Relaxed point defects in CaBi2B2O7 (Pnma)

Each is one defect in a periodic cell, named by the atoms that it adds and removes. Nearby atoms may have rearranged, and its site needn't be the most stable one. Unless it was free, the lattice is the bulk crystal's, which may come from another functional.

V in place of one Ca atom (B16Bi16Ca7O56V, charge -3, atomic moments summing to 1.8 μB), loosely relaxed in r2SCAN+rVV10:
96
Lattice="-8.8565 0 5.4431 -8.8565 0 -5.4431 0 -12.4531 0" pbc="T T T"
O -9.635 -1.318 -3.962
O -9.446 -4.148 -3.796
O -7.953 -11.218 -3.748
O -8.061 -8.029 -3.709
Bi -11.477 -5.18 -3.089
Bi -11.678 -1.086 -2.955
Ca -11.925 -9.34 -2.88
O -7.532 -1.573 -2.924
O -7.427 -4.779 -2.765
B -8.898 -1.476 -2.791
B -8.776 -4.597 -2.677
B -8.699 -11.059 -2.63
O -10.074 -10.921 -2.552
B -8.877 -7.909 -2.621
O -10.239 -7.835 -2.572
Bi -5.905 -7.398 -2.526
Ca -5.729 -3.129 -2.543
Bi -5.873 -11.439 -2.444
O -11.93 -3.094 -2.418
O -5.947 -9.422 -2.101
O -9.546 -4.951 -1.594
O -9.582 -1.43 -1.616
O -3.938 -7.712 -1.454
O -8.069 -11.117 -1.382
O -8.241 -7.797 -1.396
O -3.552 -10.985 -1.225
O -12.945 -7.904 -1.175
O -12.411 -11.003 -1.079
O -5.128 -1.444 -1.107
O -13.928 -1.298 -1.131
O -14.09 -4.984 -1.039
O -5.09 -4.739 -1.04
Bi -10.225 -11.353 -0.326
Bi -1.477 -11.333 -0.327
O -15.124 -7.738 -0.324
O -14.615 -10.996 -0.245
Bi -10.151 -7.312 -0.245
Bi -1.608 -6.585 -0.151
Ca -10.272 -3.207 -0.199
O -16.151 -2.988 -0.218
Ca -1.365 -2.918 -0.191
O -5.604 -11.252 -0.067
O -1.181 -9.284 -0.122
V -17.22 -8.411 -0.141
B -13.748 -7.902 -0.051
B -4.416 -7.633 -0.148
O -7.627 -3.153 -0.146
B -4.25 -11.073 -0.017
B -13.259 -10.999 0.022
O -5.782 -7.458 -0.026
Ca -7.124 -9.396 0.091
B -13.308 -4.877 0.092
B -4.429 -1.494 0.066
B -13.298 -1.431 0.06
O -10.416 -9.35 0.201
Bi -7.131 -5.21 0.242
O -11.948 -4.899 0.167
B -4.472 -4.509 0.159
O -11.94 -1.533 0.234
O -3.083 -1.317 0.197
Bi -16.126 -5.01 0.317
Bi -7.182 -1.164 0.29
O -3.195 -4.131 0.352
Bi -16.088 -0.96 0.366
O -3.594 -7.681 0.937
O -3.487 -11.053 1.112
O -8.295 -7.508 1.136
O -13.277 -7.956 1.222
O -5.186 -1.631 1.23
O -14.067 -1.408 1.231
O -12.819 -11.064 1.314
O -14.042 -4.768 1.279
O -5.248 -4.743 1.292
O -8.233 -11.023 1.399
O -9.628 -1.52 1.49
O -9.72 -4.697 1.76
O -5.692 -9.381 2.339
B -8.966 -7.651 2.326
O -10.318 -7.548 2.329
Bi -11.626 -1.125 2.426
Ca -11.8 -9.316 2.5
O -7.474 -4.817 2.491
O -7.491 -1.5 2.513
B -8.809 -10.992 2.626
Bi -11.696 -5.274 2.589
B -8.852 -1.467 2.648
O -10.168 -11.007 2.836
B -8.801 -4.72 2.799
Bi -5.918 -7.354 2.932
O -11.942 -3.137 2.94
Ca -5.754 -3.157 3.047
Bi -5.984 -11.351 3.071
O -8.15 -7.893 3.413
O -8.019 -11.013 3.771
O -9.521 -1.315 3.822
O -9.218 -4.681 4.108

V in place of one Ca atom (B16Bi16Ca7O56V, charge -2, atomic moments summing to 1.1 μB), loosely relaxed in r2SCAN+rVV10:
96
Lattice="-8.8565 0 5.4431 -8.8565 0 -5.4431 0 -12.4531 0" pbc="T T T"
O -8.355 -7.984 -4.141
O -8.222 -11.123 -3.984
O -9.738 -4.843 -3.952
O -9.682 -1.522 -3.995
Ca -11.909 -9.412 -3.235
Bi -11.794 -5.182 -3.07
Bi -11.702 -1.134 -3.091
O -7.584 -4.836 -2.974
O -7.565 -1.495 -2.968
B -8.819 -7.917 -2.855
B -8.818 -10.989 -2.77
B -8.951 -4.864 -2.796
B -8.928 -1.482 -2.818
Bi -6.013 -11.287 -2.554
O -10.187 -10.971 -2.586
O -5.43 -9.29 -2.552
O -10.19 -7.836 -2.596
O -11.997 -3.146 -2.503
Ca -5.898 -3.115 -2.511
Bi -5.878 -7.261 -2.406
O -7.968 -7.841 -1.759
O -9.616 -1.379 -1.655
O -7.998 -10.919 -1.64
O -9.585 -4.94 -1.598
O -3.534 -11.24 -1.258
O -12.541 -10.824 -1.258
O -3.687 -7.466 -1.238
O -12.608 -7.817 -1.072
O -14.035 -4.794 -1.06
O -5.222 -4.781 -1.094
O -5.181 -1.441 -1.114
O -14.033 -1.338 -1.119
Bi -10.549 -11.319 -0.352
O -5.71 -11.135 -0.353
Bi -10.49 -7.369 -0.401
Bi -1.33 -11.336 -0.308
Ca -10.232 -3.128 -0.264
V -15.949 -9.055 -0.192
O -5.768 -7.504 -0.161
Bi -1.442 -7.297 -0.195
O -16.44 -3.117 -0.183
Ca -1.366 -3.144 -0.226
B -4.341 -11.251 -0.148
O -7.626 -3.127 -0.148
B -13.23 -10.694 -0.034
B -4.381 -7.477 -0.036
B -4.477 -1.637 0.034
B -13.337 -1.423 0.046
O -14.557 -10.434 0.058
O -1.906 -9.351 0.061
O -9.948 -9.345 0.068
Ca -7.346 -9.328 0.121
B -13.328 -4.698 0.097
B -4.523 -4.664 0.064
B -13.219 -7.652 0.191
Bi -16.032 -5.166 0.236
O -11.972 -4.721 0.219
O -3.162 -4.654 0.199
O -3.118 -1.639 0.166
O -11.977 -1.436 0.185
Bi -16.098 -1.08 0.255
Bi -7.182 -1.08 0.327
O -14.575 -7.545 0.376
Bi -7.252 -5.137 0.388
O -3.801 -11.413 1.11
O -12.431 -10.917 1.07
O -3.684 -7.396 1.132
O -12.34 -7.543 1.231
O -5.22 -1.737 1.206
O -14.103 -1.448 1.22
O -14.094 -4.675 1.266
O -5.254 -4.657 1.251
O -9.675 -4.791 1.492
O -9.687 -1.502 1.504
O -7.958 -10.884 1.789
O -5.431 -9.45 1.839
O -8.002 -7.8 1.825
Bi -11.674 -5.168 2.445
Bi -11.68 -1.084 2.442
Bi -5.881 -11.408 2.579
O -7.582 -4.689 2.577
O -7.566 -1.484 2.556
B -8.939 -4.761 2.676
B -8.927 -1.456 2.668
Ca -11.872 -9.333 2.762
O -10.113 -10.987 2.854
B -8.759 -10.756 2.886
O -10.172 -7.689 2.927
B -8.811 -7.731 2.913
O -11.999 -3.108 2.884
Bi -5.957 -7.725 3.027
Ca -5.863 -3.109 2.992
O -9.641 -4.871 3.838
O -9.607 -1.335 3.849
O -8.243 -10.519 4.163
O -8.243 -7.636 4.197

V in place of one Ca atom (B16Bi16Ca7O56V, charge +2, atomic moments summing to 1 μB), loosely relaxed in HSE06:
96
Lattice="-8.8565 0 5.4431 -8.8565 0 -5.4431 0 -12.4531 0" pbc="T T T"
O -8.099 -10.719 -3.996
O -8.097 -7.969 -3.995
O -9.816 -4.804 -4.011
O -9.816 -1.429 -4.011
Ca -11.848 -9.343 -2.96
Bi -11.793 -5.129 -3.016
O -7.697 -4.766 -2.953
O -7.696 -1.468 -2.954
Bi -11.794 -1.095 -3.012
B -9.056 -4.792 -2.84
B -9.055 -1.441 -2.84
B -8.688 -10.804 -2.748
O -5.278 -9.342 -2.725
B -8.688 -7.881 -2.748
O -12.164 -3.116 -2.702
O -10.031 -10.877 -2.563
O -10.03 -7.808 -2.564
Bi -5.84 -11.306 -2.412
Bi -5.838 -7.38 -2.412
Ca -6.014 -3.116 -2.421
O -9.76 -4.853 -1.679
O -9.76 -1.38 -1.68
O -7.866 -10.882 -1.645
O -7.866 -7.802 -1.644
O -3.53 -11.129 -1.269
O -3.53 -7.555 -1.269
O -12.326 -10.985 -1.214
O -12.326 -7.697 -1.215
O -5.298 -4.893 -1.124
O -14.175 -4.782 -1.112
O -14.176 -1.45 -1.112
O -5.296 -1.339 -1.125
Bi -1.64 -11.763 -0.408
Bi -10.319 -11.339 -0.376
Bi -10.32 -7.352 -0.376
Bi -1.643 -6.922 -0.412
Ca -1.538 -3.116 -0.283
O -5.623 -10.953 -0.225
O -5.623 -7.732 -0.225
O -16.615 -3.116 -0.153
Ca -10.279 -3.114 -0.238
O -14.392 -11.079 -0.057
B -4.27 -11.022 -0.073
B -4.27 -7.663 -0.072
O -14.392 -7.604 -0.057
O -7.658 -3.116 -0.13
B -13.038 -11.041 -0.007
O -1.07 -9.342 -0.02
B -13.038 -7.642 -0.007
B -4.59 -4.818 0.027
B -13.46 -4.67 0.026
B -13.46 -1.561 0.027
B -4.589 -1.414 0.026
V -17.131 -9.344 0.143
O -9.915 -9.341 0.135
O -3.22 -4.857 0.148
O -12.099 -4.665 0.134
O -12.099 -1.568 0.135
O -3.219 -1.375 0.147
Ca -7.344 -9.344 0.254
Bi -16.154 -5.096 0.311
Bi -16.154 -1.132 0.311
Bi -7.315 -5.134 0.366
Bi -7.32 -1.091 0.362
O -12.265 -11.127 1.111
O -3.564 -11.081 1.074
O -12.265 -7.556 1.111
O -3.565 -7.603 1.075
O -5.33 -4.756 1.209
O -14.185 -4.647 1.22
O -14.184 -1.585 1.221
O -5.33 -1.476 1.207
O -9.818 -4.762 1.52
O -9.818 -1.471 1.521
O -7.903 -10.994 1.801
O -7.902 -7.69 1.802
Bi -11.877 -5.104 2.278
Bi -11.874 -1.127 2.275
Ca -11.704 -9.341 2.511
O -7.694 -4.756 2.539
O -7.694 -1.475 2.54
O -5.432 -9.342 2.698
B -9.05 -4.831 2.668
B -9.051 -1.401 2.668
B -8.646 -10.872 2.919
B -8.645 -7.813 2.92
O -12.043 -3.117 2.913
Ca -5.943 -3.115 2.893
O -9.998 -10.965 3.01
O -9.998 -7.719 3.01
Bi -5.904 -11.3 3.216
Bi -5.906 -7.392 3.217
O -9.707 -4.984 3.87
O -9.707 -1.248 3.871
O -7.923 -10.736 4.136
O -7.923 -7.949 4.138

V in place of one Ca atom (B16Bi16Ca7O56V, charge +1, atomic moments summing to 1.9 μB), loosely relaxed in HSE06:
96
Lattice="-8.8565 0 5.4431 -8.8565 0 -5.4431 0 -12.4531 0" pbc="T T T"
O -9.811 -4.754 -3.988
O -9.811 -1.478 -3.989
O -8.001 -10.76 -3.94
O -8.002 -7.923 -3.939
Bi -11.794 -5.115 -3.07
Bi -11.798 -1.115 -3.065
Ca -11.825 -9.341 -2.963
O -7.698 -4.767 -2.944
O -7.698 -1.465 -2.946
B -9.058 -4.782 -2.816
B -9.058 -1.449 -2.817
B -8.675 -10.832 -2.739
O -5.354 -9.342 -2.742
B -8.676 -7.851 -2.738
O -10.022 -10.899 -2.59
O -10.023 -7.783 -2.59
O -12.137 -3.118 -2.59
Bi -5.877 -11.316 -2.421
Bi -5.877 -7.37 -2.415
Ca -5.99 -3.117 -2.436
O -9.747 -4.873 -1.651
O -9.747 -1.358 -1.652
O -7.887 -10.902 -1.605
O -7.888 -7.781 -1.605
O -3.506 -11.023 -1.267
O -3.505 -7.662 -1.266
O -12.342 -10.969 -1.242
O -12.344 -7.713 -1.243
O -5.317 -4.875 -1.1
O -14.167 -4.833 -1.083
O -14.169 -1.402 -1.082
O -5.316 -1.358 -1.099
Bi -10.341 -11.354 -0.385
Bi -10.344 -7.336 -0.389
Bi -1.572 -11.439 -0.341
Bi -1.57 -7.242 -0.345
Ca -10.343 -3.114 -0.26
Ca -1.536 -3.118 -0.305
O -5.615 -10.961 -0.228
O -5.615 -7.724 -0.227
O -16.57 -3.114 -0.166
O -7.681 -3.115 -0.157
O -14.424 -10.966 -0.115
B -4.262 -10.993 -0.089
O -14.425 -7.722 -0.115
B -4.262 -7.691 -0.089
B -13.068 -10.991 -0.041
B -13.068 -7.695 -0.041
O -9.947 -9.343 0.091
O -1.082 -9.342 0.051
B -4.616 -4.763 0.054
B -13.465 -4.714 0.071
B -13.466 -1.519 0.071
B -4.615 -1.469 0.055
V -16.81 -9.34 0.16
Ca -7.349 -9.341 0.241
O -12.108 -4.688 0.19
O -3.256 -4.745 0.18
O -12.109 -1.546 0.19
O -3.255 -1.487 0.18
Bi -16.179 -5.103 0.315
Bi -16.173 -1.131 0.315
Bi -7.344 -5.122 0.359
Bi -7.348 -1.11 0.358
O -12.319 -11.102 1.086
O -3.553 -11.066 1.063
O -12.321 -7.583 1.088
O -3.552 -7.618 1.062
O -14.218 -4.687 1.244
O -5.362 -4.734 1.233
O -14.218 -1.546 1.245
O -5.362 -1.499 1.232
O -9.794 -4.751 1.492
O -9.795 -1.481 1.493
O -7.918 -11.006 1.757
O -7.92 -7.677 1.756
Bi -11.797 -1.113 2.345
Bi -11.797 -5.116 2.352
Ca -11.745 -9.343 2.473
O -7.682 -4.736 2.533
O -7.682 -1.495 2.535
O -5.458 -9.344 2.613
B -9.04 -4.794 2.661
B -9.04 -1.438 2.662
B -8.65 -10.871 2.882
B -8.651 -7.811 2.881
O -12.056 -3.115 2.908
O -10.002 -10.921 2.979
O -10.003 -7.762 2.976
Ca -5.947 -3.115 2.958
Bi -5.909 -11.303 3.166
Bi -5.914 -7.386 3.163
O -9.716 -4.932 3.832
O -9.717 -1.3 3.834
O -7.908 -10.753 4.085
O -7.91 -7.928 4.085

V in place of one Ca atom (B16Bi16Ca7O56V, atomic moments summing to 2.7 μB), loosely relaxed in HSE06:
96
Lattice="-8.8565 0 5.4431 -8.8565 0 -5.4431 0 -12.4531 0" pbc="T T T"
O -9.812 -4.745 -3.981
O -9.813 -1.487 -3.979
O -7.945 -10.889 -3.852
O -7.946 -7.796 -3.853
Bi -11.797 -5.123 -3.074
Bi -11.802 -1.103 -3.068
Ca -11.792 -9.343 -2.99
O -7.701 -4.748 -2.936
O -7.7 -1.486 -2.936
B -9.06 -4.769 -2.81
B -9.059 -1.464 -2.808
B -8.655 -10.877 -2.689
O -5.374 -9.342 -2.742
B -8.654 -7.806 -2.689
O -10.011 -10.902 -2.561
O -10.011 -7.781 -2.563
O -12.136 -3.117 -2.583
Ca -5.984 -3.12 -2.452
Bi -5.929 -11.315 -2.444
Bi -5.931 -7.369 -2.437
O -9.75 -4.866 -1.648
O -9.751 -1.365 -1.647
O -7.905 -10.919 -1.517
O -7.904 -7.765 -1.518
O -3.474 -11.016 -1.259
O -3.473 -7.67 -1.258
O -12.325 -10.954 -1.245
O -12.326 -7.729 -1.246
O -14.177 -4.837 -1.084
O -5.319 -4.845 -1.091
O -14.178 -1.397 -1.082
O -5.318 -1.387 -1.091
Bi -10.334 -11.341 -0.382
Bi -10.325 -7.345 -0.382
Bi -1.525 -11.391 -0.334
Bi -1.531 -7.296 -0.338
Ca -10.364 -3.113 -0.263
Ca -1.529 -3.116 -0.286
O -5.595 -10.972 -0.228
O -5.595 -7.713 -0.225
O -16.569 -3.118 -0.152
O -7.694 -3.117 -0.151
O -14.419 -10.964 -0.146
B -13.062 -10.986 -0.054
B -4.243 -11.008 -0.093
O -14.421 -7.72 -0.146
B -13.064 -7.698 -0.056
B -4.243 -7.676 -0.092
V -16.709 -9.345 0.145
O -9.974 -9.345 0.129
O -1.141 -9.342 0.102
B -13.48 -4.724 0.073
B -4.622 -4.74 0.064
B -13.479 -1.509 0.074
B -4.62 -1.492 0.063
O -12.124 -4.692 0.196
O -3.264 -4.712 0.192
O -12.123 -1.541 0.198
O -3.262 -1.52 0.191
Ca -7.295 -9.339 0.265
Bi -16.196 -5.114 0.333
Bi -7.342 -5.133 0.338
Bi -16.2 -1.108 0.324
Bi -7.346 -1.103 0.345
O -12.335 -11.104 1.086
O -3.542 -11.092 1.068
O -12.337 -7.581 1.085
O -3.543 -7.591 1.07
O -14.231 -4.706 1.246
O -5.366 -4.726 1.244
O -14.229 -1.527 1.248
O -5.365 -1.506 1.242
O -9.803 -4.745 1.479
O -9.805 -1.484 1.478
O -7.95 -11.059 1.676
O -7.948 -7.625 1.678
Bi -11.807 -5.121 2.367
Bi -11.795 -1.115 2.355
Ca -11.752 -9.342 2.474
O -7.687 -4.717 2.52
O -7.69 -1.514 2.52
O -5.509 -9.341 2.572
B -9.044 -4.768 2.646
B -9.047 -1.462 2.647
B -8.648 -10.924 2.826
B -8.646 -7.759 2.828
O -12.087 -3.113 2.892
O -10.003 -10.927 2.951
O -10.001 -7.757 2.952
Ca -5.957 -3.113 2.967
Bi -5.907 -11.315 3.148
Bi -5.909 -7.378 3.142
O -9.725 -4.894 3.813
O -9.729 -1.337 3.813
O -7.896 -10.852 4.01
O -7.896 -7.83 4.013

V in place of one Ca atom (B16Bi16Ca7O56V, charge -2, atomic moments summing to 2.7 μB), loosely relaxed in HSE06:
96
Lattice="-8.8565 0 5.4431 -8.8565 0 -5.4431 0 -12.4531 0" pbc="T T T"
O -8.318 -7.953 -4.12
O -9.767 -4.828 -3.968
O -9.702 -1.534 -4.009
O -8.133 -11.091 -3.906
Ca -11.877 -9.41 -3.245
Bi -11.791 -5.172 -3.094
Bi -11.695 -1.169 -3.103
O -7.624 -4.799 -2.977
O -7.599 -1.515 -2.973
B -8.793 -7.903 -2.849
B -8.985 -4.836 -2.814
B -8.956 -1.503 -2.835
B -8.786 -10.974 -2.726
Bi -6.047 -11.269 -2.58
O -10.15 -10.959 -2.575
O -5.438 -9.301 -2.572
O -10.159 -7.837 -2.59
O -12.024 -3.156 -2.535
Ca -5.935 -3.117 -2.487
Bi -5.877 -7.285 -2.386
O -7.949 -7.834 -1.749
O -9.649 -1.41 -1.679
O -7.991 -10.926 -1.581
O -9.629 -4.913 -1.628
O -3.663 -7.494 -1.25
O -3.477 -11.214 -1.22
O -12.515 -10.811 -1.248
O -12.587 -7.803 -1.083
O -5.26 -4.775 -1.079
O -5.211 -1.464 -1.088
O -14.08 -1.369 -1.09
O -14.072 -4.777 -1.032
Bi -10.547 -11.286 -0.366
O -5.677 -11.121 -0.378
Bi -10.487 -7.383 -0.415
Bi -1.341 -11.325 -0.327
Ca -10.258 -3.13 -0.272
Ca -1.4 -3.142 -0.254
V -15.924 -9.062 -0.171
O -5.737 -7.52 -0.178
Bi -1.437 -7.33 -0.224
O -16.461 -3.124 -0.172
B -4.324 -11.24 -0.146
B -4.355 -7.492 -0.053
O -7.629 -3.133 -0.129
B -13.203 -10.699 -0.025
O -14.521 -10.446 0.078
O -1.848 -9.351 0.104
O -9.953 -9.341 0.059
Ca -7.329 -9.319 0.146
B -13.365 -4.685 0.117
B -4.558 -4.668 0.072
B -4.505 -1.645 0.054
B -13.379 -1.457 0.065
B -13.196 -7.652 0.177
O -12.013 -4.698 0.235
O -3.203 -4.647 0.199
O -3.151 -1.648 0.18
O -12.025 -1.48 0.196
Bi -16.043 -5.155 0.265
Bi -16.101 -1.111 0.268
O -14.543 -7.557 0.365
Bi -7.255 -5.135 0.398
Bi -7.177 -1.09 0.352
O -3.821 -11.411 1.124
O -12.391 -10.93 1.064
O -3.667 -7.407 1.112
O -12.31 -7.55 1.207
O -5.244 -1.736 1.224
O -14.139 -1.472 1.236
O -14.126 -4.669 1.284
O -5.285 -4.666 1.256
O -9.704 -4.789 1.482
O -9.718 -1.494 1.488
O -7.935 -10.862 1.811
O -5.414 -9.432 1.836
O -7.978 -7.809 1.852
Bi -11.685 -5.16 2.423
Bi -11.696 -1.098 2.416
Bi -5.849 -11.394 2.542
O -7.6 -1.51 2.541
O -7.611 -4.686 2.557
B -8.956 -1.464 2.647
Ca -11.865 -9.337 2.732
B -8.963 -4.763 2.658
O -10.068 -10.946 2.896
B -8.71 -10.745 2.918
B -8.792 -7.756 2.932
O -10.148 -7.72 2.934
O -11.985 -3.116 2.884
Bi -5.957 -7.751 3.033
Ca -5.883 -3.117 2.998
O -9.661 -4.872 3.815
O -9.637 -1.344 3.819
O -8.191 -10.552 4.188
O -8.234 -7.673 4.211

V in place of one Ca atom (B16Bi16Ca7O56V, charge -3, atomic moments summing to 1.8 μB), loosely relaxed in HSE06:
96
Lattice="-8.8565 0 5.4431 -8.8565 0 -5.4431 0 -12.4531 0" pbc="T T T"
O -9.658 -1.329 -3.96
O -7.956 -11.232 -3.742
O -8.077 -7.995 -3.737
O -9.527 -4.147 -3.731
Bi -11.47 -5.147 -3.133
Ca -11.883 -9.305 -2.98
Bi -11.68 -1.116 -2.984
O -7.562 -1.557 -2.908
O -7.459 -4.726 -2.793
B -8.927 -1.487 -2.789
B -8.673 -11.079 -2.612
B -8.877 -7.892 -2.645
O -10.234 -7.797 -2.583
B -8.801 -4.585 -2.643
O -10.025 -10.892 -2.502
Bi -5.899 -7.431 -2.535
O -11.992 -3.089 -2.457
Ca -5.748 -3.127 -2.509
Bi -5.969 -11.449 -2.348
O -5.943 -9.435 -2.142
O -9.625 -1.471 -1.628
O -3.942 -7.709 -1.506
O -9.512 -4.955 -1.538
O -7.979 -11.182 -1.399
O -8.241 -7.813 -1.421
O -3.503 -10.979 -1.253
O -12.375 -11.002 -1.231
O -12.965 -7.912 -1.191
O -5.169 -1.441 -1.08
O -13.987 -1.326 -1.071
O -14.124 -4.957 -1.01
O -5.113 -4.725 -1.023
Bi -10.361 -11.333 -0.33
Bi -1.463 -11.33 -0.345
O -15.135 -7.759 -0.345
Bi -10.123 -7.315 -0.271
O -14.503 -10.961 -0.231
V -17.247 -8.432 -0.158
B -4.41 -7.63 -0.2
Bi -1.606 -6.561 -0.18
Ca -10.309 -3.229 -0.19
Ca -1.366 -2.922 -0.195
O -5.565 -11.217 -0.105
B -4.207 -11.061 -0.059
B -13.15 -11.01 -0.069
B -13.764 -7.93 -0.07
O -5.772 -7.483 -0.078
O -7.617 -3.154 -0.114
O -16.218 -2.985 -0.125
O -1.192 -9.312 -0.044
Ca -7.133 -9.393 0.101
B -13.328 -4.861 0.111
B -13.329 -1.46 0.098
B -4.472 -1.486 0.086
O -10.34 -9.352 0.166
O -11.979 -4.889 0.173
B -4.485 -4.508 0.164
O -3.124 -1.346 0.213
Bi -7.127 -5.194 0.265
Bi -16.104 -5.005 0.343
O -3.207 -4.142 0.349
O -11.978 -1.583 0.252
Bi -7.219 -1.167 0.345
Bi -16.075 -0.967 0.4
O -3.579 -7.655 0.869
O -12.523 -11.125 1.125
O -3.466 -11.046 1.076
O -8.297 -7.505 1.125
O -13.305 -8.006 1.198
O -5.226 -1.597 1.248
O -14.068 -4.753 1.29
O -5.25 -4.738 1.297
O -14.079 -1.419 1.275
O -8.087 -11.009 1.521
O -9.652 -1.53 1.494
O -9.733 -4.711 1.788
O -5.676 -9.363 2.34
B -8.969 -7.659 2.31
O -10.316 -7.566 2.306
Bi -11.641 -1.17 2.429
Ca -11.794 -9.331 2.457
O -7.485 -4.78 2.476
O -7.532 -1.526 2.531
Bi -11.682 -5.289 2.605
B -8.739 -10.941 2.701
B -8.888 -1.478 2.654
B -8.803 -4.714 2.81
O -10.095 -10.941 2.859
O -11.941 -3.155 2.944
Bi -5.93 -7.369 2.955
Ca -5.746 -3.155 3.046
Bi -6.007 -11.3 3.086
O -8.159 -7.905 3.397
O -9.563 -1.318 3.815
O -7.988 -10.941 3.876
O -9.191 -4.678 4.121

V in place of one Ca atom (B16Bi16Ca7O56V, charge -1, atomic moments summing to 3.5 μB), loosely relaxed in HSE06:
96
Lattice="-8.8565 0 5.4431 -8.8565 0 -5.4431 0 -12.4531 0" pbc="T T T"
O -8.091 -11.107 -3.973
O -9.851 -4.764 -3.985
O -9.829 -1.489 -3.984
O -7.82 -7.966 -3.816
Bi -11.835 -5.101 -3.067
Bi -11.825 -1.074 -3.086
Ca -11.755 -9.408 -2.927
O -7.734 -4.764 -2.944
O -7.751 -1.496 -2.895
B -9.091 -4.785 -2.82
B -9.11 -1.479 -2.794
B -8.639 -10.934 -2.735
O -5.266 -9.268 -2.721
B -8.564 -7.895 -2.679
O -9.919 -7.902 -2.572
O -12.172 -3.093 -2.6
Bi -5.779 -11.259 -2.471
O -9.983 -11.021 -2.475
Bi -5.894 -7.338 -2.456
Ca -6.03 -3.094 -2.437
O -7.771 -10.727 -1.679
O -9.789 -4.869 -1.66
O -9.829 -1.403 -1.648
O -7.848 -7.707 -1.494
O -3.438 -10.985 -1.26
O -12.238 -7.715 -1.256
O -3.387 -7.643 -1.264
O -12.566 -10.901 -1.241
O -5.361 -4.814 -1.078
O -14.221 -4.705 -1.066
O -5.28 -1.373 -1.114
O -14.221 -1.319 -1.077
Bi -1.464 -11.429 -0.397
Bi -10.214 -7.419 -0.374
Bi -10.168 -11.487 -0.306
Bi -1.441 -7.349 -0.305
Ca -10.408 -3.125 -0.254
Ca -1.546 -3.122 -0.286
O -5.549 -10.96 -0.245
O -5.512 -7.69 -0.233
O -7.749 -3.069 -0.17
B -4.198 -10.995 -0.089
O -14.601 -10.7 -0.117
B -4.162 -7.677 -0.101
B -12.96 -7.597 -0.065
O -14.308 -7.506 -0.137
O -16.632 -3.098 -0.117
B -13.219 -10.856 -0.016
V -16.626 -9.526 0.128
O -1.073 -9.384 0.078
B -13.507 -4.656 0.085
B -4.655 -4.714 0.072
B -13.539 -1.486 0.082
B -4.607 -1.459 0.056
O -9.911 -9.401 0.165
O -12.153 -4.68 0.196
O -3.299 -4.702 0.197
O -12.191 -1.6 0.215
O -3.245 -1.501 0.179
Ca -7.233 -9.337 0.263
Bi -16.193 -5.086 0.299
Bi -7.376 -5.075 0.349
Bi -7.379 -1.008 0.304
Bi -16.29 -1.072 0.37
O -3.515 -11.101 1.079
O -3.449 -7.638 1.061
O -12.213 -7.532 1.073
O -12.599 -11.051 1.168
O -5.401 -4.687 1.249
O -5.334 -1.445 1.245
O -14.255 -4.654 1.26
O -14.288 -1.494 1.258
O -9.822 -4.765 1.477
O -9.863 -1.519 1.477
O -7.874 -11.019 1.681
O -7.895 -7.599 1.684
Ca -11.688 -9.347 2.424
Bi -11.813 -5.136 2.361
Bi -11.85 -1.125 2.365
O -5.487 -9.297 2.529
O -7.721 -4.669 2.529
O -7.728 -1.484 2.462
B -9.08 -1.471 2.626
B -9.074 -4.766 2.654
B -8.634 -10.98 2.793
B -8.566 -7.801 2.843
O -10.001 -11.009 2.853
O -12.102 -3.129 2.913
Ca -5.979 -3.038 2.94
O -9.916 -7.814 2.986
Bi -5.857 -7.349 3.128
Bi -5.836 -11.271 3.166
O -9.758 -4.908 3.816
O -9.728 -1.363 3.813
O -7.971 -10.98 4.021
O -7.793 -7.919 4.012
